Relaxed crystal structures

K3AgO2 (R-3c), relaxed in r2SCAN+rVV10:
{"group": "R-3c", "cell": {"a": 7.579, "c": 15.31}, "sites": [["K", "18e", 0.2591, 0, 0.25], ["Ag", "6b", 0, 0, 0], ["O", "12c", 0, 0, 0.1317]]}

Na3AgO2 (R-3c), relaxed in r2SCAN+rVV10:
{"group": "R-3c", "cell": {"a": 6.623, "c": 14.433}, "sites": [["Na", "18e", 0.2552, 0, 0.25], ["Ag", "6b", 0, 0, 0], ["O", "12c", 0, 0, 0.1394]]}

Li3CuS2 (Pn-3m), relaxed in r2SCAN+rVV10:
{"group": "Pn-3m", "origin": 1, "cell": {"a": 5.582}, "sites": [["Li", "6d", 0, 0.5, 0.5], ["Cu", "2a", 0, 0, 0], ["S", "4b", 0.25, 0.25, 0.25]]}

Li3AgTe2 (Pn-3m), relaxed in r2SCAN+rVV10:
{"group": "Pn-3m", "origin": 1, "cell": {"a": 6.537}, "sites": [["Li", "6d", 0, 0.5, 0.5], ["Ag", "2a", 0, 0, 0], ["Te", "4b", 0.25, 0.25, 0.25]]}

K3CuO2 (Ibam), relaxed in r2SCAN+rVV10:
{"group": "Ibam", "cell": {"a": 5.862, "b": 11.375, "c": 6.932}, "sites": [["K", "4b", 0.5, 0, 0.25], ["K", "8g", 0, 0.2338, 0.25], ["Cu", "4c", 0, 0, 0], ["O", "8j", 0.2236, 0.1134, 0]]}

Rb3CuO2 (P42/mnm), relaxed in r2SCAN+rVV10:
{"group": "P4_2/mnm", "cell": {"a": 6.276, "c": 7.092}, "sites": [["Rb", "2b", 0, 0, 0.5], ["Rb", "4d", 0, 0.5, 0.25], ["Cu", "2a", 0, 0, 0], ["O", "4f", 0.2006, 0.2006, 0]]}

Cs3AuO2 (Ibam), relaxed in r2SCAN+rVV10:
{"group": "Ibam", "cell": {"a": 6.71, "b": 13.045, "c": 7.764}, "sites": [["Cs", "4b", 0.5, 0, 0.25], ["Cs", "8g", 0, 0.2163, 0.25], ["Au", "4c", 0, 0, 0], ["O", "8j", 0.2196, 0.1083, 0]]}

Rb3AgO2 (Ibam), relaxed in r2SCAN+rVV10:
{"group": "Ibam", "cell": {"a": 6.321, "b": 12.342, "c": 7.134}, "sites": [["Rb", "4b", 0.5, 0, 0.25], ["Rb", "8g", 0, 0.234, 0.25], ["Ag", "4c", 0, 0, 0], ["O", "8j", 0.234, 0.1187, 0]]}
